Relaxed crystal structures

GaRuO4 (P-421m), relaxed in SCAN:
{"group": "P-42_1m", "cell": {"a": 4.539, "c": 5.995}, "sites": [["Ru", "2c", 0, 0.5, 0.1275], ["Ga", "2c", 0, 0.5, 0.6221], ["O", "4e", 0.3042, 0.8042, 0.1198], ["O", "4e", 0.3051, 0.8051, 0.631]]}

RuSiO4 (I41md), relaxed in r2SCAN:
{"group": "I4_1md", "cell": {"a": 6.155, "c": 5.809}, "sites": [["Ru", "4a", 0, 0, 0], ["Si", "4a", 0, 0, 0.5001], ["O", "8b", 0, 0.3113, 0.981], ["O", "8b", 0, 0.3041, 0.5264]]}

TiRuO4 (I41md), relaxed in r2SCANh:
{"group": "I4_1md", "cell": {"a": 6.478, "c": 5.977}, "sites": [["Ru", "4a", 0, 0, 0], ["Ti", "4a", 0, 0, 0.493], ["O", "8b", 0, 0.2996, -0.0034], ["O", "8b", 0, 0.3019, 0.5091]]}

ZrRuO4 (I41md), relaxed in r2SCANh:
{"group": "I4_1md", "cell": {"a": 6.702, "c": 6.246}, "sites": [["Ru", "4a", 0, 0, 0], ["Zr", "4a", 0, 0, 0.5008], ["O", "8b", 0, 0.293, 0.0044], ["O", "8b", 0, 0.3071, 0.4898]]}

MnRuO4 (I41md), relaxed in r2SCANh:
{"group": "I4_1md", "cell": {"a": 6.306, "c": 5.917}, "sites": [["Ru", "4a", 0, 0, 0], ["Mn", "4a", 0, 0, 0.4983], ["O", "8b", 0, 0.3051, 0.9901], ["O", "8b", 0, 0.3026, 0.5094]]}
